Relaxed structures from a DFT study of HCN adsorbed on Si-terminated C54-TiSi2(111)

They can include metastable forms and reference structures, such as a clean host or a free molecule. Learned potentials proposed many of the starting structures, and made any amorphous part.

A slab (CHNSi48Ti24), relaxed in rev-vdW-DF2 with the first 30 atoms held:
75
Lattice="11.8869 0 0 -3.2621 11.4608 0 0 0 22.5" pbc="T T F"
Si 0.07 2.651 6
Si 6.014 2.651 6
Si 2.945 6.471 6
Si 8.889 6.471 6
Si -0.123 10.292 6
Si 5.82 10.292 6
Si 3.042 1.896 6.934
Si 8.986 1.896 6.934
Si -0.026 5.716 6.934
Si 5.917 5.716 6.934
Si 2.849 9.536 6.934
Si 8.792 9.536 6.934
Ti 5.072 0.384 7.256
Ti 11.016 0.384 7.256
Ti 2.004 4.204 7.256
Ti 7.947 4.204 7.256
Ti -1.065 8.024 7.256
Ti 4.879 8.024 7.256
Ti -0.968 3.448 8.19
Ti 4.975 3.448 8.19
Ti 1.907 7.269 8.19
Ti 7.85 7.269 8.19
Ti -1.162 11.089 8.19
Ti 4.782 11.089 8.19
Si 1.062 1.936 8.512
Si 7.005 1.936 8.512
Si 3.937 5.757 8.512
Si 9.88 5.757 8.512
Si 0.868 9.577 8.512
Si 6.812 9.577 8.512
Si 3.995 1.21 9.458
Si 9.934 1.212 9.47
Si 0.926 5.019 9.451
Si 6.876 5.03 9.451
Si -2.131 8.857 9.455
Si 3.805 8.857 9.457
Si 2.923 3.451 9.724
Si -0.144 7.265 9.729
Si 5.778 7.271 9.711
Si 2.718 11.095 9.72
Si 8.674 11.085 9.716
Si 8.89 3.457 9.789
Si -0.049 2.687 10.521
Si 5.916 2.712 10.547
Si 2.8 6.502 10.55
Si 8.789 6.527 10.53
Si -0.245 10.341 10.537
Si 5.695 10.324 10.585
Ti 1.994 1.177 11.133
Ti -1.064 5.014 11.109
Ti 4.859 4.997 11.111
Ti 1.785 8.81 11.107
Ti 7.745 8.813 11.117
Ti 7.947 1.163 11.193
Ti 4.949 0.442 11.9
Ti 10.851 0.47 11.883
Ti 1.851 4.258 11.885
Ti 7.8 4.299 11.894
Ti 4.728 8.041 11.904
Ti -1.198 8.091 11.891
Si 3.83 2.753 12.241
Si 6.703 6.546 12.189
Si 3.621 10.333 12.203
Si 0.751 6.566 12.27
Si -2.351 10.383 12.255
Si 9.576 2.823 12.826
Si 6.179 2.612 12.91
Si 0.111 2.703 12.872
Si 3.09 6.39 12.914
Si 9.029 6.442 12.895
Si -0.016 10.273 12.897
N 9.076 1.127 12.95
Si 6.006 9.868 13.025
C 9.638 0.093 13.679
H 10.144 0.299 14.63

A slab (CHNSi48Ti24), relaxed in rev-vdW-DF2 with the first 30 atoms held:
75
Lattice="11.8869 0 0 -3.2621 11.4608 0 0 0 22.5" pbc="T T F"
Si 0.07 2.651 6
Si 6.014 2.651 6
Si 2.945 6.471 6
Si 8.889 6.471 6
Si -0.123 10.292 6
Si 5.82 10.292 6
Si 3.042 1.896 6.934
Si 8.986 1.896 6.934
Si -0.026 5.716 6.934
Si 5.917 5.716 6.934
Si 2.849 9.536 6.934
Si 8.792 9.536 6.934
Ti 5.072 0.384 7.256
Ti 11.016 0.384 7.256
Ti 2.004 4.204 7.256
Ti 7.947 4.204 7.256
Ti -1.065 8.024 7.256
Ti 4.879 8.024 7.256
Ti -0.968 3.448 8.19
Ti 4.975 3.448 8.19
Ti 1.907 7.269 8.19
Ti 7.85 7.269 8.19
Ti -1.162 11.089 8.19
Ti 4.782 11.089 8.19
Si 1.062 1.936 8.512
Si 7.005 1.936 8.512
Si 3.937 5.757 8.512
Si 9.88 5.757 8.512
Si 0.868 9.577 8.512
Si 6.812 9.577 8.512
Si 3.991 1.196 9.449
Si 9.947 1.216 9.448
Si 0.937 5.029 9.456
Si 6.867 5.022 9.46
Si -2.143 8.841 9.475
Si 3.82 8.849 9.453
Si 2.901 3.429 9.717
Si 8.867 3.453 9.704
Si -0.143 7.271 9.738
Si 2.731 11.084 9.725
Si 8.686 11.08 9.741
Si 5.822 7.278 9.793
Si -0.043 2.701 10.534
Si 5.87 2.687 10.534
Si 8.752 6.516 10.514
Si 2.849 6.554 10.537
Si -0.252 10.32 10.539
Si 5.706 10.415 10.619
Ti 1.995 1.169 11.119
Ti 7.907 1.23 11.06
Ti -1.073 5.005 11.118
Ti 4.83 4.96 11.072
Ti 1.81 8.841 11.13
Ti 7.684 8.809 11.276
Ti 4.951 0.411 11.891
Ti 10.899 0.486 11.857
Ti 7.831 4.2 11.88
Ti 1.892 4.269 11.897
Ti -1.213 8.082 11.905
Ti 4.798 8.112 11.953
Si 3.837 2.719 12.243
Si 9.782 2.725 12.225
Si 0.763 6.582 12.249
Si -2.363 10.384 12.321
Si 3.737 10.435 12.297
Si 6.558 6.224 12.526
Si 9.056 6.339 12.825
Si 6.186 2.536 12.89
Si 0.234 2.618 12.894
Si 3.109 6.432 12.89
Si -0.013 10.26 12.894
N 6.608 8.718 13.125
Si 6.076 10.399 13.119
C 6.133 7.572 13.704
H 5.726 7.572 14.722

A slab (CHNSi48Ti24), relaxed in rev-vdW-DF2 with the first 30 atoms held:
75
Lattice="11.8869 0 0 -3.2621 11.4608 0 0 0 22.5" pbc="T T F"
Si 0.07 2.651 6
Si 6.014 2.651 6
Si 2.945 6.471 6
Si 8.889 6.471 6
Si -0.123 10.292 6
Si 5.82 10.292 6
Si 3.042 1.896 6.934
Si 8.986 1.896 6.934
Si -0.026 5.716 6.934
Si 5.917 5.716 6.934
Si 2.849 9.536 6.934
Si 8.792 9.536 6.934
Ti 5.072 0.384 7.256
Ti 11.016 0.384 7.256
Ti 2.004 4.204 7.256
Ti 7.947 4.204 7.256
Ti -1.065 8.024 7.256
Ti 4.879 8.024 7.256
Ti -0.968 3.448 8.19
Ti 4.975 3.448 8.19
Ti 1.907 7.269 8.19
Ti 7.85 7.269 8.19
Ti -1.162 11.089 8.19
Ti 4.782 11.089 8.19
Si 1.062 1.936 8.512
Si 7.005 1.936 8.512
Si 3.937 5.757 8.512
Si 9.88 5.757 8.512
Si 0.868 9.577 8.512
Si 6.812 9.577 8.512
Si 9.93 1.206 9.448
Si 6.89 5.018 9.445
Si 3.987 1.203 9.455
Si 0.931 5.029 9.462
Si 3.807 8.842 9.46
Si -2.139 8.877 9.452
Si 8.861 3.442 9.73
Si 2.921 3.45 9.716
Si -0.151 7.281 9.717
Si 5.791 7.252 9.73
Si 2.736 11.084 9.744
Si 8.666 11.105 9.721
Si -0.066 2.697 10.535
Si 5.905 2.678 10.538
Si 8.743 6.515 10.529
Si 5.689 10.312 10.537
Si 2.822 6.519 10.595
Si -0.24 10.37 10.638
Ti 1.969 1.211 11.11
Ti 7.943 1.16 11.125
Ti -1.102 5.002 11.122
Ti 4.89 4.977 11.066
Ti 7.746 8.821 11.138
Ti 1.771 8.804 11.18
Ti 4.925 0.445 11.887
Ti 10.846 0.443 11.885
Ti 1.921 4.226 11.912
Ti 7.813 4.271 11.891
Ti -1.16 8.13 11.9
Ti 4.728 8.068 11.905
Si 3.863 2.734 12.216
Si 9.757 2.75 12.267
Si 0.803 6.383 12.283
Si 6.685 6.554 12.271
Si -2.326 10.428 12.257
Si 3.562 10.355 12.326
Si 0.204 2.602 12.892
Si 6.187 2.583 12.903
Si 3.324 6.207 12.92
Si 9.044 6.461 12.873
N 0.799 8.021 12.904
Si 5.912 10.263 12.891
Si -0.053 10.493 13.151
C -0.003 8.732 13.755
H -0.427 8.274 14.657

A slab (CHNSi48Ti24), relaxed in rev-vdW-DF2 with the first 30 atoms held:
75
Lattice="11.8869 0 0 -3.2621 11.4608 0 0 0 22.5" pbc="T T F"
Si 0.07 2.651 6
Si 6.014 2.651 6
Si 2.945 6.471 6
Si 8.889 6.471 6
Si -0.123 10.292 6
Si 5.82 10.292 6
Si 3.042 1.896 6.934
Si 8.986 1.896 6.934
Si -0.026 5.716 6.934
Si 5.917 5.716 6.934
Si 2.849 9.536 6.934
Si 8.792 9.536 6.934
Ti 5.072 0.384 7.256
Ti 11.016 0.384 7.256
Ti 2.004 4.204 7.256
Ti 7.947 4.204 7.256
Ti -1.065 8.024 7.256
Ti 4.879 8.024 7.256
Ti -0.968 3.448 8.19
Ti 4.975 3.448 8.19
Ti 1.907 7.269 8.19
Ti 7.85 7.269 8.19
Ti -1.162 11.089 8.19
Ti 4.782 11.089 8.19
Si 1.062 1.936 8.512
Si 7.005 1.936 8.512
Si 3.937 5.757 8.512
Si 9.88 5.757 8.512
Si 0.868 9.577 8.512
Si 6.812 9.577 8.512
Si 0.918 5.025 9.444
Si 4.008 1.21 9.459
Si 9.931 1.202 9.453
Si 6.87 5.026 9.461
Si 3.809 8.847 9.457
Si -2.148 8.852 9.453
Si 8.872 3.452 9.72
Si -0.151 7.275 9.724
Si 5.798 7.271 9.736
Si 2.734 11.093 9.732
Si 8.654 11.095 9.716
Si 2.914 3.454 9.782
Si 5.922 2.695 10.49
Si 2.827 6.512 10.537
Si 8.765 6.531 10.538
Si -0.232 10.324 10.537
Si 5.689 10.342 10.547
Si -0.038 2.733 10.606
Ti 1.99 1.157 11.05
Ti -1.091 5.028 11.082
Ti 4.878 4.981 11.149
Ti 1.804 8.82 11.112
Ti 7.732 8.824 11.124
Ti 7.941 1.196 11.155
Ti 4.934 0.432 11.901
Ti 10.891 0.427 11.908
Ti 7.852 4.263 11.887
Ti -1.208 8.082 11.889
Ti 4.746 8.077 11.898
Ti 1.801 4.258 11.951
Si 9.9 2.79 12.24
Si -2.303 10.366 12.212
Si 0.739 6.578 12.272
Si 6.696 6.552 12.261
Si 3.628 10.377 12.257
Si 3.68 2.631 12.537
Si 6.07 2.688 12.827
Si 3.066 6.433 12.891
Si 9.04 6.422 12.898
Si 0.029 10.224 12.9
Si 5.969 10.235 12.911
Si 0.354 2.292 13.007
C 2.682 3.456 13.929
N 1.349 3.321 13.962
H 3.156 4.083 14.7
